Relaxed surfaces of Nb3Mo13 (R-3m)

Miller indices refer to the conventional cell with roughly a = 9.0 Å, c = 11.0 Å. A slab's termination, or an adsorbate's site, needn't be the most stable one. Unless it was free, the lattice is the bulk crystal's, which may come from another functional.

A (01-12) slab (39 Mo and 9 Nb atoms), relaxed in r2SCAN with the first 16 atoms held:
48
Lattice="6.3514 0 0 0 8.9735 0 0 0 26.0374" pbc="T T F"
Mo 1.587 0 11.914
Nb 4.745 0 11.92
Mo 3.17 2.243 11.903
Mo 6.345 2.243 11.903
Nb 1.594 4.487 11.886
Mo 4.752 4.487 11.892
Mo 3.17 6.73 11.903
Mo 6.345 6.73 11.903
Mo 1.583 2.234 14.149
Mo 1.583 6.74 14.149
Mo 3.163 0 14.151
Mo 6.339 0 14.151
Mo 4.744 2.234 14.152
Mo 3.163 4.487 14.151
Nb 6.339 4.487 14.151
Mo 4.744 6.74 14.152
Nb 1.611 0 7.393
Nb 4.764 4.487 7.417
Mo 4.748 0 7.505
Mo 0.001 2.248 7.527
Mo 3.179 2.248 7.53
Mo 1.588 4.487 7.518
Mo 0.001 6.726 7.527
Mo 3.179 6.726 7.53
Mo 3.17 0 9.645
Mo 1.594 2.242 9.638
Mo 4.755 2.267 9.641
Mo 3.176 4.487 9.649
Mo 6.345 4.487 9.646
Mo 1.594 6.731 9.638
Mo 4.755 6.707 9.641
Nb 0.001 0 9.654
Nb 1.578 0 16.389
Mo 4.745 0 16.402
Mo 3.158 2.236 16.408
Mo 6.334 2.225 16.423
Mo 1.577 4.487 16.417
Nb 4.738 4.487 16.41
Mo 3.158 6.737 16.408
Mo 6.334 6.749 16.423
Mo 4.729 2.25 18.529
Mo 1.582 2.258 18.529
Mo 3.138 4.487 18.538
Mo 1.582 6.716 18.529
Mo 4.729 6.724 18.529
Mo 3.176 0 18.568
Mo 6.35 4.487 18.558
Nb 6.314 0 18.696

A (11-20) slab (39 Mo and 9 Nb atoms), relaxed in r2SCAN with the first 16 atoms held:
48
Lattice="6.3514 0 0 0.0248 8.991 0 0 0 26.0064" pbc="T T F"
Mo 1.595 0.001 11.896
Mo 0.006 2.248 11.886
Mo 3.182 2.248 11.886
Mo 1.608 4.497 11.877
Mo 4.768 4.494 11.877
Mo 0.019 6.743 11.886
Mo 3.194 6.743 11.886
Mo 4.781 8.99 11.896
Mo 0 0 14.13
Mo 3.176 0 14.13
Mo 1.6 2.237 14.13
Nb 4.758 2.23 14.13
Nb 0.012 4.496 14.13
Mo 3.188 4.496 14.13
Nb 1.619 6.761 14.13
Mo 4.776 6.754 14.13
Mo 4.746 0.006 7.494
Mo 3.203 2.254 7.483
Mo 6.341 2.258 7.479
Mo 1.598 4.502 7.504
Mo 4.779 4.489 7.504
Mo 0.036 6.733 7.479
Mo 3.173 6.737 7.483
Mo 1.63 8.985 7.494
Nb 0 0 9.633
Mo 3.176 0 9.621
Nb 1.607 2.266 9.639
Mo 4.765 2.26 9.625
Mo 0.012 4.496 9.627
Mo 3.188 4.496 9.632
Mo 1.612 6.731 9.625
Nb 4.769 6.725 9.639
Mo 1.59 0.013 16.384
Mo 0.01 2.23 16.391
Mo 3.179 2.243 16.377
Mo 1.605 4.483 16.388
Mo 4.771 4.508 16.388
Mo 3.197 6.748 16.377
Mo 6.367 6.761 16.391
Mo 4.786 8.978 16.384
Mo 3.176 0 18.499
Mo 4.764 2.262 18.496
Mo 0.012 4.496 18.489
Mo 3.188 4.496 18.472
Mo 1.612 6.729 18.496
Nb 0 0 18.62
Nb 1.62 2.269 18.597
Nb 4.757 6.722 18.597

A (10-14) slab (52 Mo and 12 Nb atoms), relaxed in r2SCAN with the first 32 atoms held:
64
Lattice="8.9735 0 0 0 10.9939 0 0 0 23.8971" pbc="T T F"
Nb 0 0 10.007
Mo 4.487 0 10.007
Nb 4.487 2.741 9.987
Mo 0 2.761 10.009
Mo 0 5.497 10.007
Mo 4.487 5.497 10.007
Mo 0 8.233 10.006
Nb 4.487 8.252 10.027
Mo 2.243 1.835 11.306
Mo 6.73 1.835 11.306
Mo 2.234 4.586 11.299
Mo 6.74 4.586 11.299
Mo 2.243 7.332 11.306
Mo 6.73 7.332 11.306
Mo 2.253 10.077 11.313
Mo 6.721 10.077 11.313
Nb 0 0.928 12.624
Mo 4.487 0.909 12.603
Mo 0 3.669 12.604
Nb 4.487 3.669 12.604
Nb 0 6.411 12.584
Mo 4.487 6.43 12.606
Mo 0 9.166 12.604
Mo 4.487 9.166 12.604
Mo 2.243 0.007 13.903
Mo 6.73 0.007 13.903
Mo 2.234 2.752 13.91
Mo 6.74 2.752 13.91
Mo 2.243 5.504 13.903
Mo 6.73 5.504 13.903
Mo 2.253 8.256 13.896
Mo 6.721 8.256 13.896
Nb 0 4.655 7.533
Nb 4.487 7.346 7.479
Nb 0 10.098 7.499
Mo 4.487 1.839 7.596
Mo 4.487 4.677 7.635
Mo 0 7.422 7.643
Mo 4.487 10.204 7.635
Mo 0 1.929 7.654
Mo 2.244 0.971 8.714
Mo 6.729 0.971 8.714
Mo 2.25 3.728 8.725
Mo 6.724 3.728 8.725
Mo 2.23 6.454 8.733
Mo 6.744 6.454 8.733
Mo 2.264 9.207 8.718
Mo 6.709 9.207 8.718
Mo 0 1.751 15.208
Mo 4.487 1.793 15.191
Mo 0 4.513 15.166
Mo 4.487 7.297 15.173
Mo 0 10.045 15.173
Nb 4.487 10.036 15.227
Nb 4.487 4.517 15.267
Nb 0 7.266 15.272
Mo 2.231 0.843 16.271
Mo 6.743 0.843 16.271
Mo 2.162 3.564 16.284
Mo 6.811 3.564 16.284
Mo 2.296 6.322 16.277
Mo 6.677 6.322 16.277
Mo 2.188 9.073 16.274
Mo 6.785 9.073 16.274

A (12-32) slab (52 Mo and 12 Nb atoms), relaxed in r2SCAN with the first 32 atoms held:
64
Lattice="8.9911 0 0 0.0175 10.9938 0 0 0 23.8741" pbc="T T F"
Nb 2.269 0.924 10.002
Mo 6.737 0.921 9.997
Mo 2.257 3.666 9.992
Mo 6.752 3.666 9.992
Nb 2.244 6.407 9.982
Mo 6.767 6.411 9.987
Mo 2.265 9.163 9.992
Mo 6.761 9.163 9.992
Mo 0.009 1.835 11.288
Mo 4.504 1.835 11.288
Mo 0.012 4.586 11.276
Mo 4.507 4.571 11.287
Mo 0.018 7.332 11.288
Nb 4.513 7.332 11.288
Mo 0.023 10.077 11.3
Mo 4.519 10.092 11.289
Mo 2.257 0.004 12.584
Mo 6.752 0.004 12.584
Mo 2.272 2.749 12.579
Nb 6.739 2.745 12.574
Mo 2.265 5.5 12.584
Mo 6.761 5.5 12.584
Mo 2.259 8.252 12.589
Nb 6.783 8.256 12.594
Mo 0.012 0.909 13.88
Mo 4.507 0.924 13.869
Nb 0.018 3.669 13.88
Mo 4.513 3.669 13.88
Mo 0.023 6.43 13.881
Mo 4.519 6.414 13.892
Mo 0.026 9.166 13.88
Mo 4.522 9.166 13.88
Nb 6.744 4.492 7.534
Nb 6.674 9.97 7.524
Mo 2.276 1.832 7.578
Mo 6.724 1.751 7.645
Mo 2.264 4.458 7.616
Mo 6.755 7.236 7.64
Mo 2.252 7.309 7.576
Mo 2.333 9.94 7.613
Mo 0.009 2.731 8.709
Mo 4.502 2.699 8.71
Mo 0.021 5.432 8.715
Mo 4.49 5.43 8.71
Mo 0.014 8.19 8.707
Mo 4.51 8.17 8.691
Nb 0.034 10.946 8.656
Mo 4.501 10.933 8.733
Mo 6.762 4.66 15.15
Mo 6.79 10.143 15.134
Mo 2.269 1.864 15.17
Mo 6.754 1.911 15.187
Nb 2.279 4.649 15.222
Mo 2.268 7.376 15.167
Mo 6.771 7.424 15.189
Nb 2.256 10.121 15.193
Mo 4.538 2.851 16.24
Mo 4.594 5.605 16.246
Mo 4.542 8.323 16.239
Mo 8.933 0.129 16.262
Mo 8.992 2.776 16.283
Mo 8.937 5.626 16.254
Mo 8.997 8.323 16.257
Nb 4.596 0.119 16.358

A (10-10) slab (52 Mo and 12 Nb atoms), relaxed in r2SCAN with the first 32 atoms held:
64
Lattice="8.9735 0 0 0 11.0225 0 0 0 23.863" pbc="T T F"
Mo 2.243 0 9.986
Mo 6.73 0 9.986
Mo 2.234 2.75 9.98
Mo 6.74 2.75 9.98
Mo 2.243 5.511 9.986
Mo 6.73 5.511 9.986
Mo 2.253 8.272 9.991
Mo 6.721 8.272 9.991
Mo 0 0.924 11.27
Nb 4.487 0.897 11.281
Mo 0 3.674 11.281
Nb 4.487 3.674 11.281
Mo 0 6.424 11.292
Nb 4.487 6.451 11.281
Mo 0 9.185 11.281
Mo 4.487 9.185 11.281
Mo 2.243 1.837 12.576
Mo 6.73 1.837 12.576
Mo 2.234 4.598 12.582
Mo 6.74 4.598 12.582
Mo 2.243 7.348 12.576
Mo 6.73 7.348 12.576
Mo 2.253 10.098 12.571
Mo 6.721 10.098 12.571
Nb 0 0 13.872
Mo 4.487 0 13.872
Nb 0 2.777 13.872
Mo 4.487 2.75 13.883
Mo 0 5.511 13.872
Mo 4.487 5.511 13.872
Nb 0 8.246 13.872
Mo 4.487 8.272 13.861
Mo 2.275 0.836 7.621
Mo 6.699 0.836 7.621
Mo 2.315 3.554 7.612
Mo 6.658 3.554 7.612
Mo 2.33 6.325 7.617
Mo 6.644 6.325 7.617
Mo 2.339 9.092 7.616
Mo 6.635 9.092 7.616
Mo 4.487 1.742 8.679
Mo 0 1.801 8.705
Nb 0 4.525 8.659
Mo 4.487 4.5 8.704
Nb 0 7.323 8.651
Mo 4.487 7.26 8.697
Mo 4.487 10.032 8.719
Nb 0 10.099 8.66
Mo 2.228 6.47 15.141
Mo 6.746 6.47 15.141
Mo 2.238 0.98 15.161
Mo 6.736 0.98 15.161
Mo 2.224 3.739 15.154
Mo 6.749 3.739 15.154
Mo 2.23 9.237 15.152
Mo 6.744 9.237 15.152
Mo 4.487 1.925 16.214
Mo 0 1.87 16.291
Mo 0 4.699 16.26
Nb 4.487 4.655 16.325
Mo 0 7.368 16.291
Nb 4.487 7.447 16.316
Mo 0 10.167 16.28
Nb 4.487 10.227 16.319

A (0001) slab (39 Mo and 9 Nb atoms), relaxed in r2SCAN with the first 16 atoms held:
48
Lattice="8.9735 0 0 -4.4868 7.7713 0 0 0 24.9051" pbc="T T F"
Mo 2.243 1.295 11.064
Mo 6.73 1.295 11.064
Nb 0 5.181 11.064
Mo 4.487 5.181 11.064
Mo 0 2.579 11.988
Nb 4.487 2.59 11.961
Mo -2.253 6.482 11.988
Mo 2.253 6.482 11.988
Mo 0 0 12.901
Mo 4.487 0 12.901
Mo -2.243 3.886 12.901
Mo 2.243 3.886 12.901
Mo 2.234 1.29 13.814
Mo 6.74 1.29 13.814
Nb 0 5.181 13.841
Mo 4.487 5.192 13.814
Nb 0 0 7.514
Mo 4.487 0.102 7.686
Mo 2.332 3.835 7.686
Mo 6.642 3.835 7.686
Nb 0 5.181 8.324
Mo 2.238 1.292 8.446
Mo 6.736 1.292 8.446
Mo 4.487 5.187 8.446
Mo 4.487 2.59 9.148
Mo 0 2.593 9.164
Mo -2.241 6.475 9.164
Mo 2.241 6.475 9.164
Mo 4.487 0.002 10.133
Mo 2.245 3.885 10.133
Mo 6.728 3.885 10.133
Nb 0 0 10.171
Mo 0 2.586 14.75
Nb 4.487 2.59 14.734
Mo -2.247 6.478 14.75
Mo 2.247 6.478 14.75
Mo 4.487 0.001 15.705
Mo 2.244 3.885 15.705
Mo 6.729 3.885 15.705
Nb 0 0 15.758
Mo 2.26 1.305 16.464
Mo 6.713 1.305 16.464
Mo 0 5.181 16.466
Mo 4.487 5.161 16.464
Mo 0 2.608 17.196
Mo -2.228 6.467 17.196
Mo 2.228 6.467 17.196
Nb 4.487 2.59 17.364

A (02-21) slab (39 Mo and 9 Nb atoms), relaxed in r2SCAN with the first 16 atoms held:
48
Lattice="8.9735 0 0 -4.4868 7.7915 0 0 0 24.8698" pbc="T T F"
Mo 0 2.604 11.055
Nb 4.487 2.604 11.055
Mo -2.243 6.5 11.055
Mo 2.243 6.5 11.055
Mo 2.234 1.3 11.974
Mo 6.74 1.3 11.974
Mo 0 5.201 11.959
Nb 4.487 5.223 11.978
Mo 0 0.01 12.887
Mo 4.487 0.01 12.887
Mo -2.243 3.906 12.887
Mo 2.243 3.906 12.887
Nb 0 2.589 13.796
Mo 4.487 2.61 13.815
Mo -2.253 6.512 13.8
Mo 2.253 6.512 13.8
Mo 4.487 0.018 7.619
Nb 4.487 7.671 7.589
Mo 2.361 3.955 7.687
Mo 6.612 3.955 7.687
Nb 0 2.631 8.365
Mo 4.487 2.566 8.417
Mo -2.2 6.5 8.442
Mo 2.2 6.5 8.442
Mo 4.487 5.215 9.134
Mo 2.226 1.305 9.16
Mo 6.747 1.305 9.16
Mo 0 5.184 9.175
Mo 0 0.011 10.132
Mo -2.235 3.904 10.127
Mo 2.235 3.904 10.127
Nb 0 7.782 10.141
Mo 2.237 1.308 14.731
Mo 6.736 1.308 14.731
Nb 0 5.206 14.719
Mo 4.487 5.214 14.727
Mo 0 0.001 15.674
Mo 2.258 3.91 15.683
Mo 6.716 3.91 15.683
Nb 4.487 0.034 15.752
Mo 4.487 2.638 16.419
Mo -2.262 6.498 16.437
Mo 2.262 6.498 16.437
Mo 0 2.611 16.456
Mo 2.212 1.322 17.173
Mo 6.761 1.322 17.173
Mo 0 5.186 17.216
Nb 4.487 5.214 17.284

A (11-23) slab (52 Mo and 12 Nb atoms), relaxed in r2SCAN with the first 20 atoms held:
64
Lattice="6.3514 0 0 -0.0124 14.1912 0 0 0 26.1506" pbc="T T F"
Mo 0.006 1.416 11.654
Mo 3.182 1.416 11.654
Nb 0 8.511 11.654
Mo 3.176 8.511 11.654
Nb 1.594 13.474 12.348
Mo 1.595 6.374 12.366
Mo 4.756 6.375 12.369
Mo 4.752 13.476 12.354
Mo 0 4.256 13.075
Mo 3.176 4.256 13.075
Mo -0.006 11.351 13.075
Mo 3.17 11.351 13.075
Mo 1.595 2.136 13.782
Mo 4.756 2.137 13.784
Mo 1.587 9.227 13.796
Nb 4.745 9.229 13.802
Nb 0 0 14.497
Mo 3.176 0 14.497
Mo -0.006 7.096 14.497
Mo 3.17 7.096 14.497
Mo 0.039 14.035 7.636
Mo 3.146 14.146 7.667
Nb 4.764 12.076 8.11
Mo 1.584 12.122 8.196
Mo 1.644 4.833 8.285
Mo 4.736 4.962 8.318
Nb 0.021 2.903 8.701
Mo 3.173 2.955 8.825
Mo -0.001 9.979 8.923
Mo 3.181 9.971 8.923
Nb 1.603 7.822 9.431
Mo 1.606 0.711 9.512
Mo 4.767 0.696 9.517
Mo 4.753 7.892 9.545
Mo 0.001 5.675 10.217
Mo 3.181 5.693 10.226
Mo -0.011 12.754 10.27
Mo 3.178 12.752 10.267
Mo 1.595 10.632 10.942
Mo 4.755 10.656 10.947
Mo 1.592 3.536 10.973
Nb 4.764 3.542 10.973
Nb 1.587 4.978 15.179
Mo 4.759 4.983 15.197
Mo 1.586 12.045 15.195
Mo 4.743 12.059 15.174
Mo 3.175 2.856 15.868
Mo 6.344 2.875 15.88
Mo -0.003 9.915 15.946
Mo 3.162 9.914 15.936
Mo 1.598 7.761 16.588
Mo 4.737 7.769 16.597
Mo 1.593 0.718 16.679
Nb 4.75 0.699 16.674
Mo 3.192 5.689 17.251
Mo -0.007 12.69 17.313
Mo 3.157 12.682 17.301
Nb 6.328 5.759 17.378
Nb 1.575 10.675 17.92
Mo 4.756 10.834 17.853
Mo 1.598 3.517 17.954
Mo 4.746 3.51 17.952
Mo 3.129 1.634 18.558
Mo 0.038 1.652 18.556

A (01-15) slab (65 Mo and 15 Nb atoms), relaxed in r2SCAN with the first 32 atoms held:
80
Lattice="8.9735 0 0 4.4868 13.4632 0 0 0 24.8621" pbc="T T F"
Mo 2.243 2.249 10.571
Mo 6.73 2.249 10.571
Mo 4.487 8.98 10.571
Mo 8.974 8.98 10.571
Nb 4.487 3.74 11.081
Mo 8.974 3.736 11.11
Mo 6.721 10.47 11.098
Mo 11.226 10.47 11.098
Mo 2.243 5.242 11.632
Mo 6.73 5.242 11.632
Mo 4.487 11.974 11.632
Nb 8.974 11.974 11.632
Mo 2.234 0.014 12.166
Mo 6.74 0.014 12.166
Mo 4.487 6.748 12.154
Nb 8.974 6.745 12.182
Mo 4.487 1.504 12.692
Mo 8.974 1.504 12.692
Mo 6.73 8.236 12.692
Mo 11.217 8.236 12.692
Mo 2.234 2.994 13.218
Mo 6.74 2.994 13.218
Nb 4.487 9.727 13.202
Mo 8.974 9.723 13.231
Nb 4.487 4.497 13.752
Mo 8.974 4.497 13.752
Mo 6.73 11.229 13.752
Mo 11.217 11.229 13.752
Mo 2.234 6.001 14.286
Mo 6.74 6.001 14.286
Mo 4.487 12.735 14.274
Nb 8.974 12.732 14.303
Nb 8.974 0.018 7.533
Mo 4.487 0.197 7.647
Mo 6.803 6.782 7.687
Mo 11.144 6.782 7.687
Nb 4.487 8.299 8.008
Mo 2.242 1.539 8.114
Mo 6.731 1.539 8.114
Mo 8.974 8.301 8.098
Mo 4.487 3.045 8.552
Mo 8.974 3.016 8.579
Mo 6.705 9.75 8.59
Mo 11.242 9.75 8.59
Mo 2.286 4.502 9.037
Mo 6.688 4.502 9.037
Nb 8.974 11.254 8.951
Mo 4.487 11.252 9.055
Nb 8.974 5.975 9.402
Mo 4.487 6.017 9.465
Mo 6.726 12.734 9.47
Mo 11.221 12.734 9.47
Mo 4.487 0.779 10.026
Mo 6.71 7.499 10.033
Mo 11.237 7.499 10.033
Nb 8.974 0.759 10.074
Mo 2.234 0.757 14.819
Mo 6.739 0.757 14.819
Mo 4.487 7.47 14.822
Mo 8.974 7.488 14.807
Mo 4.487 2.224 15.371
Nb 8.974 2.259 15.413
Mo 6.737 8.972 15.361
Mo 11.21 8.972 15.361
Mo 2.249 3.723 15.814
Mo 6.724 3.723 15.814
Mo 8.974 10.445 15.809
Nb 4.487 10.464 15.914
Mo 8.974 5.234 16.279
Mo 6.753 11.969 16.26
Mo 11.194 11.969 16.26
Nb 4.487 5.176 16.428
Mo 6.753 6.718 16.739
Mo 11.194 6.718 16.739
Mo 4.487 0.006 16.77
Mo 4.487 13.42 16.761
Mo 2.25 1.435 17.181
Mo 6.723 1.435 17.181
Mo 4.487 8.04 17.199
Nb 8.974 8.197 17.273

A (01-11) slab (65 Mo and 15 Nb atoms), relaxed in r2SCAN with the first 28 atoms held:
80
Lattice="8.9735 0 0 -4.4868 13.4866 0 0 0 25.3657" pbc="T T F"
Mo 0 5.244 11.107
Nb 4.487 5.229 11.083
Mo -2.234 11.982 11.096
Mo 2.234 11.982 11.096
Mo 2.243 3.749 11.624
Mo 6.73 3.749 11.624
Mo 0 10.492 11.624
Mo 4.487 10.492 11.624
Mo 4.487 2.254 12.141
Nb 0 2.269 12.166
Mo -2.234 9.003 12.152
Mo 2.234 9.003 12.152
Mo 2.243 0.755 12.683
Mo 6.73 0.755 12.683
Mo 0 7.498 12.683
Nb 4.487 7.498 12.683
Mo 2.234 5.994 13.213
Mo 6.74 5.994 13.213
Nb 0 12.727 13.2
Mo 4.487 12.743 13.224
Mo 0 4.504 13.741
Mo 4.487 4.504 13.741
Mo -2.243 11.248 13.741
Mo 2.243 11.248 13.741
Mo 2.234 3.015 14.269
Mo 6.74 3.015 14.269
Mo 0 9.752 14.259
Nb 4.487 9.768 14.283
Mo 2.153 2.209 7.669
Mo 6.82 2.209 7.669
Nb 4.487 0.727 8.006
Mo 0 0.764 8.1
Mo -2.315 7.414 8.202
Mo 2.315 7.414 8.202
Nb 0 5.901 8.478
Mo 4.487 5.988 8.591
Mo -2.218 12.708 8.607
Mo 2.218 12.708 8.607
Nb 4.487 11.184 8.973
Mo 2.248 4.437 9.06
Mo 6.726 4.437 9.06
Mo 0 11.248 9.073
Mo 0 3.015 9.491
Mo 4.487 2.981 9.467
Mo -2.256 9.721 9.575
Mo 2.256 9.721 9.575
Mo 2.267 1.494 10.02
Mo 6.706 1.494 10.02
Nb 0 8.277 9.967
Mo 4.487 8.252 10.01
Mo -2.216 6.738 10.545
Mo 2.216 6.738 10.545
Nb 0 0.005 10.571
Mo 4.487 0.007 10.563
Mo 0 1.518 14.796
Nb 4.487 1.523 14.8
Mo -2.232 8.26 14.817
Mo 2.232 8.26 14.817
Nb 0 6.765 15.315
Mo 4.487 6.782 15.342
Mo -2.251 13.476 15.356
Mo 2.251 13.476 15.356
Mo 0 12.053 15.833
Mo 4.487 12.051 15.792
Mo 2.233 5.266 15.882
Mo 6.741 5.266 15.882
Mo 0 3.823 16.327
Mo -2.26 10.526 16.27
Mo 2.26 10.526 16.27
Nb 4.487 3.816 16.384
Mo 2.229 2.252 16.738
Mo 6.744 2.252 16.738
Mo 4.487 9.096 16.817
Nb 0 9.113 16.898
Nb 0 0.833 17.243
Mo 4.487 0.821 17.206
Mo -2.253 7.507 17.257
Mo 2.253 7.507 17.257
Mo 0 6.088 17.747
Mo 4.487 6.198 17.711

A (21-31) slab (52 Mo and 12 Nb atoms), relaxed in r2SCAN with the first 20 atoms held:
64
Lattice="6.3514 0 0 0.0372 14.2133 0 0 0 26.1209" pbc="T T F"
Nb 1.606 2.149 11.644
Mo 4.764 2.143 11.642
Mo 1.62 9.244 11.63
Mo 4.781 9.241 11.629
Mo 0.012 4.266 12.348
Mo 3.188 4.266 12.348
Mo 0.031 11.372 12.348
Mo 3.207 11.372 12.348
Mo 1.612 6.388 13.054
Nb 4.77 6.382 13.052
Mo 1.633 13.503 13.067
Mo 4.793 13.501 13.066
Mo 0.006 1.425 13.767
Mo 3.182 1.425 13.767
Nb 0.025 8.531 13.767
Mo 3.201 8.531 13.767
Mo 1.608 3.562 14.468
Mo 4.768 3.559 14.468
Nb 1.631 10.681 14.482
Mo 4.789 10.674 14.48
Mo 4.807 10.796 7.617
Mo 1.606 10.904 7.59
Mo 0.04 12.749 8.141
Nb 6.327 5.509 8.239
Mo 3.192 12.75 8.157
Mo 3.237 5.814 8.295
Nb 1.626 7.783 8.756
Mo 1.609 0.694 8.894
Mo 4.745 0.719 8.897
Mo 4.766 7.718 8.861
Mo 3.199 2.779 9.491
Mo 6.357 2.777 9.493
Mo 3.206 9.945 9.493
Mo 6.376 9.948 9.478
Mo 4.771 4.938 10.219
Mo 1.603 4.958 10.209
Mo 1.626 12.085 10.267
Nb 4.781 12.077 10.26
Nb 0.001 0.01 10.942
Mo 3.176 0.013 10.934
Mo 0.025 7.099 10.901
Mo 3.182 7.136 10.946
Mo 3.215 12.8 15.148
Mo 0.022 5.663 15.187
Mo 3.189 5.682 15.176
Mo 0.036 12.801 15.155
Mo 1.602 0.721 15.913
Nb 4.761 0.73 15.909
Mo 1.621 7.791 15.864
Mo 4.779 7.832 15.878
Mo 3.189 2.915 16.552
Mo 3.215 9.971 16.626
Mo 6.374 9.968 16.626
Nb 0.014 2.864 16.684
Mo 4.774 5.028 17.204
Nb 1.631 5.006 17.295
Mo 1.622 12.162 17.302
Mo 4.798 12.169 17.281
Mo 3.176 14.05 17.84
Mo 3.216 7.173 17.912
Mo 6.364 7.175 17.935
Mo 0.065 13.982 17.875
Mo 1.609 9.035 18.495
Nb 4.792 9.225 18.576
